Relaxed structures from a DFT study of interstitial H at the Si core of the basal 90° Shockley partial in SiC (P63mc)

They can include metastable forms and reference structures, such as a clean host or a free molecule. Learned potentials proposed many of the starting structures, and made any amorphous part.

The defect in the dipole's cell (C448HSi448, net moment 1 μB), relaxed in r2SCAN:
897
Lattice="19.5304 -20.1947 -1.4829 17.7455 20.1947 1.5496 0 0 12.3107" pbc="T T T"
C 7.01 -2.983 -0.085
Si 5.333 -2.256 -0.101
C 19.126 -17.965 -0.013
Si 20.919 -17.342 -0.022
C 15.704 -15.415 0.003
C 20.995 -15.448 -0.002
Si 17.476 -14.793 0.004
Si 22.785 -14.826 0
C 17.505 -12.902 0.018
C 22.819 -12.921 0.023
Si 15.74 -12.271 0.022
Si 21.046 -12.284 0.023
Si 26.39 -12.314 0.043
C 10.426 -10.421 0.023
C 15.736 -10.393 0.035
C 21.051 -10.391 0.038
C 26.396 -10.397 0.047
Si 13.961 -9.779 0.034
Si 19.271 -9.758 0.04
Si 24.615 -9.752 0.044
C 8.645 -7.957 0.003
C 13.936 -7.901 0.049
C 29.966 -7.818 0.049
Si 10.416 -7.361 0.036
C 31.793 -5.283 0.021
Si 6.932 -4.856 -0.034
C 33.721 -2.797 0.005
Si 31.95 -2.106 0.005
C 19.244 -7.863 0.055
C 24.605 -7.838 0.054
Si 15.691 -7.259 0.056
Si 21.015 -7.232 0.057
Si 26.386 -7.187 0.056
C 10.408 -5.511 0.059
C 15.637 -5.375 0.077
C 20.957 -5.342 0.071
C 26.36 -5.274 0.067
Si 12.134 -4.821 0.079
Si 17.384 -4.728 0.078
Si 22.725 -4.697 0.073
Si 28.15 -4.603 0.06
C 12.079 -2.935 0.125
C 17.269 -2.835 0.096
C 22.606 -2.805 0.091
C 28.1 -2.668 0.075
Si 15.475 -2.219 0.111
Si 20.781 -2.19 0.091
Si 26.189 -2.104 0.106
C 15.249 -0.333 0.138
C 20.563 -0.307 0.105
Si 18.761 0.322 0.106
Si 24.048 0.358 0.115
Si 10.317 -2.41 0.152
C 25.852 -0.241 0.155
Si 13.424 0.279 0.189
C 9.895 -0.576 0.449
C 8.309 -0.561 1.101
Si 7.888 -2.394 1.441
C 2.938 -0.318 1.423
C 29.755 -0.23 1.422
Si 4.765 0.292 1.371
C 4.946 2.183 1.435
Si 6.784 2.767 1.439
Si 18.264 -17.327 1.528
C 23.664 -15.471 1.535
C 18.339 -15.437 1.54
Si 14.842 -14.771 1.545
Si 20.12 -14.809 1.54
Si 7.764 -7.355 1.536
C 7.776 -5.499 1.52
C 4.437 -2.878 1.45
Si 2.715 -2.214 1.457
Si 34.673 -2.179 1.545
Si 29.217 -2.074 1.537
C 34.93 -0.287 1.544
Si 36.717 0.337 1.532
Si 31.501 0.394 1.514
C 31.618 2.285 1.538
Si 33.39 2.894 1.542
C 6.825 4.676 1.494
C 12.204 9.784 1.548
Si 10.427 10.443 1.54
Si 15.773 10.413 1.549
C 15.795 12.316 1.531
C 21.098 12.28 1.533
Si 17.581 12.934 1.529
Si 22.869 12.883 1.534
Si 12.23 12.995 1.523
C 17.641 14.827 1.51
C 22.906 14.76 1.512
Si 14.088 15.501 1.509
Si 19.433 15.451 1.504
C 19.555 17.349 1.476
Si 17.813 17.998 1.482
C 14.861 -12.89 1.558
C 20.155 -12.911 1.558
C 25.491 -12.945 1.575
Si 13.093 -12.271 1.56
Si 18.387 -12.28 1.561
Si 23.715 -12.295 1.567
C 13.087 -10.406 1.57
C 18.387 -10.392 1.575
C 23.723 -10.391 1.58
Si 11.31 -9.811 1.566
Si 16.612 -9.763 1.577
Si 21.94 -9.755 1.58
Si 27.289 -9.748 1.589
C 11.298 -7.949 1.575
C 16.583 -7.875 1.593
C 21.92 -7.853 1.593
C 27.291 -7.821 1.593
Si 13.049 -7.3 1.59
Si 18.346 -7.242 1.596
Si 23.698 -7.214 1.595
Si 29.076 -7.174 1.592
C 13.013 -5.426 1.614
C 18.286 -5.356 1.613
C 23.652 -5.317 1.608
C 29.089 -5.246 1.585
Si 9.539 -4.921 1.599
Si 14.746 -4.753 1.62
Si 20.044 -4.715 1.613
Si 25.429 -4.654 1.613
Si 30.923 -4.656 1.575
C 14.645 -2.86 1.649
C 19.923 -2.823 1.628
C 25.326 -2.758 1.639
C 31.008 -2.759 1.557
Si 18.116 -2.202 1.635
Si 23.474 -2.163 1.633
C 17.911 -0.317 1.647
Si 21.42 0.335 1.638
C 10.51 2.085 1.644
C 15.935 2.203 1.636
C 21.252 2.226 1.616
C 26.447 2.385 1.604
Si 12.303 2.771 1.64
Si 17.698 2.838 1.622
Si 22.994 2.867 1.609
Si 28.177 3.025 1.551
C 12.237 4.675 1.597
C 17.613 4.727 1.597
C 22.925 4.752 1.588
C 28.188 4.87 1.555
Si 8.63 5.288 1.558
Si 14.02 5.335 1.594
Si 19.378 5.364 1.59
Si 24.672 5.41 1.576
Si 29.955 5.457 1.559
C 8.638 7.221 1.552
C 13.991 7.244 1.572
C 19.338 7.257 1.572
C 24.646 7.285 1.567
C 29.957 7.323 1.569
Si 12.203 7.869 1.565
Si 17.557 7.881 1.57
Si 22.871 7.885 1.568
Si 28.179 7.915 1.566
C 17.548 9.773 1.553
C 22.856 9.759 1.557
Si 21.088 10.393 1.551
Si 26.395 10.374 1.562
C 9.555 -3.09 1.663
Si 12.862 -2.261 1.673
C 23.226 -0.284 1.653
Si 16.1 0.309 1.667
Si 26.708 0.534 1.708
C 12.573 -0.378 1.755
Si 10.703 0.185 1.887
Si 7.494 0.205 2.748
C 5.623 -0.362 2.881
Si 28.876 0.529 2.9
Si 6.932 -4.856 3.044
C 7.01 -2.983 2.993
Si 5.333 -2.256 2.977
Si 2.087 0.321 2.976
C 7.689 2.104 2.968
C 2.254 2.214 2.995
Si 4.066 2.826 2.983
Si 5.936 5.333 3.034
C 14.968 14.849 3.049
C 20.287 14.806 3.047
Si 22.068 15.419 3.042
Si 16.775 15.468 3.046
C 16.897 17.364 3.025
C 19.117 -17.967 3.064
Si 20.913 -17.344 3.055
C 20.992 -15.45 3.075
C 15.698 -15.421 3.08
Si 17.471 -14.798 3.081
Si 22.783 -14.827 3.078
C 17.503 -12.905 3.096
C 22.817 -12.922 3.1
Si 15.739 -12.274 3.099
Si 21.044 -12.286 3.1
Si 26.39 -12.314 3.121
C 10.427 -10.421 3.102
C 15.735 -10.396 3.113
C 21.05 -10.391 3.115
C 26.397 -10.397 3.125
Si 13.961 -9.779 3.113
Si 19.27 -9.759 3.117
Si 24.617 -9.749 3.121
C 8.644 -7.958 3.081
C 13.936 -7.901 3.127
C 19.244 -7.864 3.132
C 24.611 -7.832 3.131
C 29.97 -7.826 3.13
Si 10.416 -7.361 3.113
Si 15.691 -7.259 3.134
Si 21.015 -7.232 3.134
Si 26.394 -7.179 3.133
C 10.408 -5.512 3.136
C 20.957 -5.341 3.148
C 26.378 -5.258 3.141
C 31.81 -5.314 3.115
Si 22.726 -4.696 3.15
Si 28.176 -4.578 3.118
C 33.743 -2.809 3.091
C 28.175 -2.6 3.096
Si 31.978 -2.147 3.089
C 32.291 -0.261 3.058
Si 34.074 0.353 3.073
C 34.227 2.245 3.079
C 29.029 2.389 3.063
Si 9.547 2.693 3.136
Si 30.784 2.947 3.077
Si 25.58 2.955 3.139
C 9.53 4.628 3.115
C 14.934 4.712 3.138
C 20.276 4.735 3.131
C 25.551 4.821 3.121
C 30.823 4.82 3.091
Si 11.322 5.299 3.127
Si 16.708 5.355 3.132
Si 22.033 5.376 3.124
Si 27.304 5.461 3.098
C 11.311 7.224 3.106
C 16.669 7.255 3.112
C 21.996 7.262 3.11
C 27.296 7.321 3.105
Si 9.531 7.868 3.091
Si 14.883 7.878 3.108
Si 20.22 7.881 3.108
Si 25.52 7.904 3.106
C 9.536 9.791 3.08
C 14.879 9.779 3.09
C 20.206 9.766 3.093
C 25.509 9.766 3.101
Si 13.101 10.426 3.083
Si 18.436 10.404 3.089
Si 23.736 10.38 3.094
C 13.119 12.343 3.066
C 18.454 12.301 3.071
C 23.736 12.254 3.077
Si 20.232 12.917 3.068
Si 14.914 12.952 3.067
C 15.637 -5.376 3.155
Si 12.134 -4.821 3.157
Si 17.383 -4.728 3.155
C 12.079 -2.935 3.203
C 17.267 -2.836 3.173
C 22.605 -2.803 3.166
Si 10.317 -2.41 3.23
Si 15.473 -2.219 3.188
Si 20.782 -2.19 3.166
Si 26.221 -2.072 3.165
C 15.247 -0.333 3.214
C 20.571 -0.306 3.174
C 25.874 -0.218 3.246
Si 18.764 0.322 3.179
Si 24.067 0.362 3.196
C 13.243 2.172 3.19
C 18.603 2.215 3.161
C 23.873 2.253 3.151
Si 15.017 2.82 3.171
Si 20.357 2.849 3.151
Si 13.423 0.279 3.266
C 9.895 -0.576 3.527
C 8.309 -0.561 4.178
Si 4.766 0.291 4.45
C 4.436 -2.878 4.529
Si 7.888 -2.394 4.518
Si 2.714 -2.215 4.537
C 2.94 -0.319 4.503
C 29.673 -0.2 4.471
C 4.946 2.183 4.513
Si 6.784 2.767 4.517
Si 18.256 -17.329 4.603
C 23.664 -15.472 4.612
C 18.336 -15.438 4.617
Si 14.838 -14.775 4.621
Si 20.118 -14.81 4.617
C 14.859 -12.893 4.635
C 20.154 -12.912 4.635
Si 13.092 -12.274 4.636
Si 18.385 -12.281 4.638
Si 23.715 -12.295 4.643
C 13.086 -10.408 4.648
Si 11.31 -9.811 4.644
Si 7.764 -7.356 4.614
C 7.777 -5.499 4.598
C 31.004 -2.759 4.633
Si 34.672 -2.182 4.628
Si 29.215 -2.05 4.606
C 34.897 -0.288 4.616
Si 36.698 0.336 4.607
Si 31.441 0.387 4.572
C 31.602 2.277 4.611
Si 33.374 2.887 4.617
Si 28.174 3.01 4.615
C 6.825 4.676 4.571
C 28.186 4.86 4.628
Si 8.63 5.288 4.636
Si 29.953 5.449 4.632
C 8.638 7.221 4.63
C 19.338 7.257 4.65
C 24.642 7.295 4.647
C 29.956 7.318 4.645
Si 12.205 7.869 4.643
Si 17.558 7.881 4.648
Si 22.869 7.889 4.646
Si 28.18 7.916 4.645
C 12.206 9.784 4.626
C 17.548 9.773 4.631
C 22.854 9.762 4.635
Si 10.428 10.44 4.62
Si 15.773 10.412 4.627
Si 21.087 10.394 4.629
Si 26.395 10.373 4.64
C 15.794 12.315 4.61
C 21.096 12.281 4.611
Si 17.58 12.933 4.607
Si 22.869 12.883 4.611
Si 12.238 12.979 4.609
C 17.64 14.826 4.589
C 22.906 14.76 4.59
Si 14.098 15.489 4.591
Si 19.433 15.451 4.582
C 19.555 17.348 4.554
Si 17.813 17.997 4.562
C 18.026 19.893 4.551
C 25.49 -12.946 4.652
C 18.387 -10.393 4.652
C 23.724 -10.39 4.656
Si 16.611 -9.764 4.654
Si 21.94 -9.755 4.656
Si 27.289 -9.748 4.666
C 11.298 -7.949 4.653
C 16.582 -7.875 4.67
C 21.922 -7.852 4.67
C 27.292 -7.82 4.67
Si 13.049 -7.3 4.668
Si 18.345 -7.243 4.673
Si 23.701 -7.211 4.672
Si 29.076 -7.171 4.666
C 13.013 -5.426 4.692
C 18.285 -5.356 4.69
C 23.656 -5.313 4.683
C 29.089 -5.236 4.657
Si 9.539 -4.921 4.677
Si 14.746 -4.753 4.698
Si 20.042 -4.715 4.689
Si 30.922 -4.658 4.652
Si 25.437 -4.646 4.683
C 9.555 -3.09 4.74
C 14.645 -2.86 4.726
C 19.919 -2.823 4.702
C 25.343 -2.747 4.699
Si 18.114 -2.202 4.71
Si 23.477 -2.16 4.701
C 17.909 -0.316 4.719
C 23.216 -0.282 4.723
Si 16.099 0.31 4.742
Si 21.414 0.336 4.711
C 10.511 2.085 4.722
C 15.935 2.203 4.713
C 21.247 2.227 4.692
C 26.437 2.381 4.685
Si 12.303 2.771 4.717
Si 17.698 2.838 4.698
Si 22.987 2.871 4.685
C 12.237 4.675 4.675
C 17.613 4.727 4.674
C 22.922 4.756 4.666
Si 14.02 5.334 4.672
Si 19.379 5.364 4.667
Si 24.665 5.425 4.655
C 13.992 7.243 4.65
Si 12.863 -2.261 4.751
C 12.573 -0.378 4.832
Si 26.644 0.53 4.858
Si 10.704 0.185 4.965
Si 7.495 0.205 5.826
Si 28.832 0.532 5.95
C 5.624 -0.362 5.958
C 7.69 2.104 6.046
C 19.117 -17.966 6.137
Si 20.914 -17.344 6.131
Si 6.932 -4.857 6.122
C 7.01 -2.983 6.071
Si 5.333 -2.256 6.055
C 32.239 -0.257 6.136
Si 2.082 0.321 6.051
Si 34.041 0.355 6.146
C 2.252 2.213 6.07
C 29.014 2.383 6.143
Si 4.065 2.826 6.06
Si 5.935 5.332 6.112
C 18.453 12.301 6.15
Si 14.916 12.949 6.148
Si 20.231 12.917 6.147
C 14.972 14.846 6.134
C 20.286 14.806 6.126
Si 22.068 15.419 6.12
Si 16.776 15.468 6.127
C 16.897 17.365 6.107
C 15.695 -15.42 6.158
C 20.992 -15.45 6.151
Si 17.47 -14.797 6.159
Si 22.784 -14.826 6.154
C 17.502 -12.905 6.175
C 22.818 -12.922 6.177
Si 15.738 -12.274 6.176
Si 21.045 -12.285 6.176
Si 26.39 -12.314 6.198
C 10.427 -10.423 6.18
C 15.735 -10.396 6.19
C 21.05 -10.391 6.191
C 26.397 -10.397 6.202
Si 13.96 -9.78 6.19
Si 19.271 -9.758 6.193
Si 24.617 -9.749 6.198
C 8.645 -7.958 6.159
C 13.936 -7.902 6.205
C 19.244 -7.863 6.208
C 24.609 -7.833 6.208
C 29.969 -7.825 6.205
Si 10.416 -7.361 6.191
Si 15.691 -7.259 6.212
Si 21.015 -7.232 6.21
Si 26.393 -7.181 6.209
C 10.408 -5.512 6.214
C 15.637 -5.376 6.232
C 20.956 -5.342 6.224
C 26.374 -5.262 6.214
C 31.806 -5.311 6.196
Si 12.134 -4.821 6.235
Si 17.384 -4.727 6.233
Si 22.723 -4.697 6.223
Si 28.169 -4.578 6.19
C 22.599 -2.805 6.232
C 33.731 -2.805 6.171
C 28.159 -2.603 6.163
Si 20.776 -2.189 6.238
Si 26.203 -2.081 6.241
Si 31.961 -2.144 6.168
C 20.556 -0.305 6.244
C 18.6 2.215 6.238
C 34.216 2.244 6.155
C 23.86 2.256 6.229
Si 9.547 2.693 6.214
Si 15.017 2.82 6.248
Si 20.353 2.85 6.229
Si 30.773 2.942 6.151
Si 25.563 2.97 6.213
C 9.531 4.628 6.192
C 14.935 4.712 6.216
C 20.274 4.736 6.209
C 25.545 4.829 6.195
C 30.817 4.815 6.167
Si 11.322 5.299 6.205
Si 16.709 5.355 6.209
Si 22.031 5.377 6.203
Si 27.303 5.456 6.173
C 11.312 7.224 6.184
C 16.67 7.254 6.189
C 21.995 7.264 6.188
C 27.296 7.318 6.182
Si 9.531 7.867 6.169
Si 14.884 7.877 6.186
Si 20.219 7.881 6.186
Si 25.52 7.903 6.186
C 9.535 9.789 6.158
C 14.88 9.777 6.169
C 20.205 9.766 6.171
C 25.509 9.765 6.18
Si 13.103 10.422 6.164
Si 18.435 10.405 6.167
Si 23.736 10.38 6.172
C 13.123 12.334 6.152
C 23.736 12.254 6.155
C 12.08 -2.935 6.28
C 17.268 -2.835 6.25
Si 10.317 -2.41 6.308
Si 15.474 -2.218 6.266
C 15.249 -0.333 6.292
C 25.809 -0.228 6.343
Si 13.424 0.279 6.343
Si 18.757 0.322 6.253
Si 24.021 0.363 6.277
C 13.243 2.172 6.268
C 9.896 -0.576 6.605
C 8.31 -0.561 7.256
Si 4.766 0.292 7.526
C 4.437 -2.878 7.606
Si 7.889 -2.394 7.596
Si 2.715 -2.214 7.614
C 2.939 -0.319 7.578
C 29.603 -0.212 7.578
C 4.946 2.183 7.589
Si 6.784 2.767 7.594
C 6.825 4.676 7.649
C 19.553 17.349 7.634
Si 17.809 17.997 7.642
C 18.016 19.893 7.625
Si 18.266 -17.324 7.678
C 23.664 -15.471 7.689
C 18.341 -15.433 7.694
Si 14.839 -14.771 7.699
Si 20.122 -14.808 7.693
C 14.858 -12.891 7.713
C 20.156 -12.91 7.712
C 25.49 -12.946 7.73
Si 13.091 -12.275 7.714
Si 18.389 -12.276 7.714
Si 23.715 -12.296 7.72
C 13.086 -10.409 7.726
C 18.388 -10.39 7.729
C 23.722 -10.391 7.733
Si 11.31 -9.812 7.722
Si 16.612 -9.763 7.731
Si 21.939 -9.756 7.734
Si 27.288 -9.748 7.744
C 11.298 -7.949 7.731
C 16.583 -7.874 7.747
C 21.919 -7.854 7.747
C 27.289 -7.822 7.747
Si 7.764 -7.356 7.691
Si 13.049 -7.3 7.745
Si 23.695 -7.216 7.749
Si 29.073 -7.172 7.74
C 7.777 -5.499 7.675
C 29.082 -5.243 7.729
Si 30.912 -4.649 7.731
C 30.982 -2.748 7.714
Si 34.656 -2.178 7.709
Si 29.181 -2.07 7.686
C 34.883 -0.284 7.686
Si 36.693 0.338 7.68
Si 31.394 0.398 7.66
C 31.594 2.279 7.687
C 26.413 2.4 7.75
Si 33.371 2.888 7.693
Si 28.165 3.006 7.692
C 22.92 4.756 7.745
C 28.183 4.856 7.707
Si 8.63 5.288 7.713
Si 14.021 5.334 7.75
Si 19.378 5.364 7.746
Si 24.666 5.417 7.74
Si 29.951 5.446 7.709
C 8.638 7.221 7.707
C 13.992 7.243 7.728
C 19.338 7.257 7.728
C 24.644 7.289 7.728
C 29.955 7.315 7.722
Si 12.205 7.869 7.722
Si 17.557 7.881 7.726
Si 22.869 7.887 7.726
Si 28.179 7.912 7.723
C 12.205 9.784 7.706
C 17.547 9.773 7.709
C 22.855 9.76 7.713
Si 10.428 10.44 7.696
Si 15.773 10.413 7.706
Si 21.087 10.393 7.707
Si 26.395 10.373 7.718
C 15.794 12.316 7.692
C 21.097 12.281 7.689
Si 17.58 12.934 7.687
Si 22.869 12.882 7.689
Si 12.236 12.981 7.689
C 17.639 14.828 7.67
C 22.906 14.76 7.667
Si 14.093 15.492 7.671
Si 19.432 15.452 7.662
Si 18.346 -7.242 7.75
C 13.014 -5.426 7.77
C 18.286 -5.355 7.767
C 23.646 -5.32 7.759
Si 9.539 -4.921 7.754
Si 14.746 -4.752 7.776
Si 20.044 -4.714 7.767
Si 25.422 -4.661 7.753
C 9.555 -3.09 7.818
C 14.646 -2.859 7.804
C 19.923 -2.822 7.78
C 25.305 -2.77 7.757
Si 12.863 -2.261 7.828
Si 18.116 -2.201 7.789
Si 23.453 -2.163 7.772
C 17.91 -0.315 7.799
C 23.164 -0.286 7.792
Si 16.1 0.31 7.82
Si 21.386 0.335 7.785
C 10.511 2.085 7.799
C 15.934 2.203 7.791
C 21.24 2.228 7.771
Si 12.304 2.771 7.795
Si 17.697 2.838 7.776
Si 22.981 2.873 7.766
C 12.238 4.675 7.753
C 17.613 4.727 7.752
C 12.574 -0.377 7.91
Si 26.544 0.545 7.91
Si 10.704 0.185 8.043
Si 7.495 0.205 8.903
C 5.624 -0.362 9.035
Si 28.648 0.55 8.982
C 7.011 -2.983 9.148
Si 5.334 -2.256 9.132
Si 2.084 0.322 9.125
C 7.689 2.104 9.123
C 2.252 2.214 9.146
Si 4.065 2.827 9.136
C 19.122 -17.963 9.215
Si 20.917 -17.341 9.208
C 15.719 -15.388 9.237
C 20.994 -15.448 9.229
Si 17.486 -14.78 9.237
Si 22.785 -14.826 9.232
C 8.645 -7.958 9.236
Si 6.933 -4.856 9.199
C 28.082 -2.664 9.203
C 32.223 -0.223 9.22
Si 34.054 0.368 9.218
C 34.227 2.257 9.231
C 29.021 2.361 9.223
Si 30.781 2.939 9.229
C 30.815 4.812 9.246
Si 5.936 5.333 9.189
Si 9.531 7.868 9.247
C 9.535 9.791 9.236
C 14.878 9.779 9.247
C 20.205 9.765 9.249
Si 13.1 10.427 9.245
Si 18.436 10.404 9.245
Si 23.737 10.379 9.249
C 13.118 12.345 9.235
C 18.454 12.301 9.227
C 23.737 12.253 9.233
Si 20.232 12.917 9.224
Si 14.913 12.955 9.229
C 20.287 14.806 9.204
C 14.964 14.854 9.217
Si 22.069 15.419 9.198
Si 16.771 15.471 9.207
C 16.885 17.369 9.188
C 17.509 -12.894 9.252
C 22.818 -12.921 9.255
Si 15.741 -12.271 9.253
Si 21.046 -12.284 9.255
Si 26.39 -12.314 9.276
C 10.427 -10.423 9.257
C 15.736 -10.394 9.267
C 21.05 -10.391 9.27
C 26.396 -10.397 9.28
Si 13.961 -9.779 9.267
Si 19.27 -9.758 9.271
Si 24.614 -9.752 9.276
C 13.937 -7.901 9.282
C 19.243 -7.863 9.287
C 24.603 -7.839 9.286
C 29.965 -7.817 9.285
Si 10.416 -7.361 9.269
Si 15.691 -7.258 9.289
Si 21.014 -7.232 9.289
Si 26.384 -7.188 9.287
C 10.408 -5.511 9.292
C 15.638 -5.375 9.31
C 20.956 -5.342 9.303
C 26.356 -5.276 9.29
C 31.787 -5.278 9.286
Si 12.134 -4.821 9.312
Si 17.385 -4.727 9.31
Si 22.724 -4.698 9.303
Si 28.143 -4.601 9.254
C 17.27 -2.835 9.329
C 22.603 -2.804 9.318
C 33.701 -2.786 9.258
Si 15.475 -2.218 9.344
Si 20.778 -2.188 9.321
Si 26.153 -2.107 9.287
Si 31.916 -2.107 9.26
C 20.557 -0.305 9.333
Si 18.757 0.322 9.336
Si 23.969 0.357 9.337
C 13.244 2.172 9.346
C 18.599 2.215 9.318
C 23.856 2.252 9.308
Si 9.547 2.693 9.291
Si 15.017 2.82 9.327
Si 20.351 2.849 9.309
Si 25.573 2.941 9.303
C 9.53 4.628 9.27
C 14.934 4.712 9.294
C 20.274 4.736 9.288
C 25.549 4.809 9.284
Si 11.322 5.299 9.283
Si 16.708 5.355 9.287
Si 22.03 5.376 9.283
Si 27.304 5.447 9.256
C 11.311 7.224 9.262
C 16.669 7.255 9.267
C 21.995 7.263 9.267
C 27.296 7.311 9.261
Si 14.883 7.878 9.264
Si 20.219 7.881 9.264
Si 25.52 7.901 9.265
C 25.51 9.763 9.258
C 12.08 -2.935 9.358
Si 10.317 -2.41 9.385
C 15.249 -0.333 9.37
C 25.706 -0.26 9.358
Si 13.424 0.279 9.421
C 9.896 -0.576 9.682
C 8.309 -0.561 10.333
Si 4.765 0.292 10.603
C 4.437 -2.878 10.683
Si 7.889 -2.394 10.673
Si 2.715 -2.214 10.69
C 2.938 -0.318 10.655
C 28.335 -0.219 10.719
C 4.946 2.183 10.667
Si 6.784 2.767 10.672
C 6.825 4.676 10.726
C 17.64 14.828 10.746
C 22.906 14.76 10.745
Si 19.433 15.452 10.738
C 19.554 17.349 10.71
Si 17.811 17.999 10.717
C 18.019 19.894 10.695
Si 18.276 -17.32 10.762
C 23.664 -15.471 10.767
C 18.346 -15.43 10.773
Si 14.847 -14.762 10.78
Si 20.125 -14.806 10.773
C 14.861 -12.885 10.791
C 20.158 -12.909 10.791
C 25.491 -12.945 10.808
Si 13.092 -12.272 10.791
Si 18.39 -12.275 10.794
Si 23.715 -12.296 10.799
C 13.086 -10.407 10.802
C 18.388 -10.389 10.809
C 23.722 -10.392 10.812
Si 11.31 -9.811 10.799
Si 16.612 -9.762 10.81
Si 21.939 -9.756 10.812
Si 27.288 -9.748 10.822
C 11.298 -7.949 10.808
C 16.583 -7.874 10.825
C 21.919 -7.854 10.825
C 27.287 -7.821 10.825
Si 7.764 -7.355 10.769
Si 13.049 -7.3 10.823
Si 18.346 -7.242 10.829
Si 23.696 -7.216 10.828
Si 29.068 -7.165 10.821
C 7.777 -5.499 10.753
C 13.014 -5.426 10.847
C 18.286 -5.355 10.846
C 23.649 -5.318 10.84
C 29.06 -5.227 10.813
Si 9.539 -4.921 10.832
Si 20.044 -4.715 10.846
Si 25.427 -4.66 10.84
Si 30.866 -4.591 10.81
C 30.867 -2.61 10.796
Si 34.665 -2.173 10.78
Si 28.888 -2.041 10.783
C 34.904 -0.278 10.755
Si 36.705 0.34 10.752
Si 31.64 0.531 10.808
C 26.466 2.285 10.824
C 31.665 2.373 10.776
Si 22.983 2.869 10.846
Si 33.423 2.938 10.776
Si 28.178 2.977 10.771
C 12.237 4.674 10.831
C 17.613 4.727 10.83
C 22.921 4.753 10.824
C 28.183 4.835 10.787
Si 8.63 5.288 10.791
Si 14.02 5.335 10.828
Si 19.378 5.364 10.824
Si 24.667 5.416 10.817
Si 29.949 5.442 10.789
C 8.637 7.221 10.785
C 13.991 7.244 10.806
C 19.337 7.257 10.806
C 24.643 7.288 10.805
C 29.954 7.312 10.8
Si 12.203 7.869 10.799
Si 17.557 7.881 10.804
Si 22.869 7.887 10.803
Si 28.179 7.913 10.8
C 12.203 9.785 10.783
C 17.547 9.773 10.787
C 22.855 9.76 10.79
Si 10.426 10.444 10.775
Si 15.773 10.413 10.783
Si 21.088 10.393 10.785
Si 26.395 10.373 10.796
C 15.795 12.316 10.767
C 21.098 12.28 10.766
Si 17.581 12.934 10.763
Si 22.87 12.882 10.767
Si 12.228 12.998 10.773
Si 14.08 15.507 10.753
Si 14.746 -4.752 10.854
C 9.555 -3.09 10.896
C 14.646 -2.86 10.882
C 19.923 -2.822 10.861
C 25.327 -2.761 10.858
Si 12.863 -2.261 10.906
Si 18.116 -2.201 10.868
Si 23.464 -2.163 10.862
C 17.91 -0.316 10.88
C 23.186 -0.286 10.892
Si 16.1 0.309 10.9
Si 21.397 0.334 10.877
Si 26.556 0.381 10.866
C 10.511 2.085 10.877
C 15.934 2.203 10.87
C 21.243 2.226 10.851
Si 12.303 2.771 10.873
Si 17.697 2.838 10.855
C 12.574 -0.377 10.988
H 30.234 0.263 11.028
Si 10.704 0.185 11.12
Si 7.494 0.205 11.981
C 5.623 -0.362 12.113
Si 2.085 0.322 12.204
C 7.689 2.104 12.201
C 2.253 2.215 12.225
Si 4.066 2.827 12.215
C 32.358 -0.236 12.316
Si 34.119 0.364 12.318
Si 28.873 0.578 12.345
C 34.245 2.258 12.314
C 29.041 2.402 12.308
Si 30.804 2.969 12.321
C 9.53 4.628 12.348
C 25.557 4.798 12.344
C 30.824 4.831 12.33
Si 5.936 5.333 12.267
Si 27.305 5.45 12.328
C 11.311 7.224 12.339
C 16.669 7.255 12.345
C 21.995 7.262 12.344
C 27.297 7.313 12.335
Si 9.531 7.868 12.324
Si 14.883 7.878 12.342
Si 20.219 7.881 12.342
Si 25.521 7.902 12.339
C 9.534 9.792 12.313
C 14.878 9.779 12.324
C 20.206 9.765 12.326
C 25.51 9.764 12.335
Si 13.101 10.426 12.319
Si 18.436 10.404 12.322
Si 23.737 10.379 12.327
C 13.12 12.342 12.305
C 18.455 12.3 12.304
C 23.737 12.253 12.31
Si 20.232 12.916 12.301
Si 14.914 12.955 12.302
C 20.287 14.806 12.281
C 14.967 14.853 12.286
Si 22.069 15.419 12.275
Si 16.773 15.47 12.281
C 16.891 17.369 12.26
C 13.243 2.172 12.424
C 18.601 2.215 12.397
C 23.874 2.248 12.381
Si 9.547 2.693 12.369
Si 15.017 2.82 12.405
Si 20.354 2.849 12.388
Si 25.594 2.924 12.364
C 14.934 4.712 12.372
C 20.274 4.735 12.366
Si 11.321 5.299 12.36
Si 16.708 5.355 12.365
Si 22.031 5.375 12.36
C 18.021 19.895 13.774
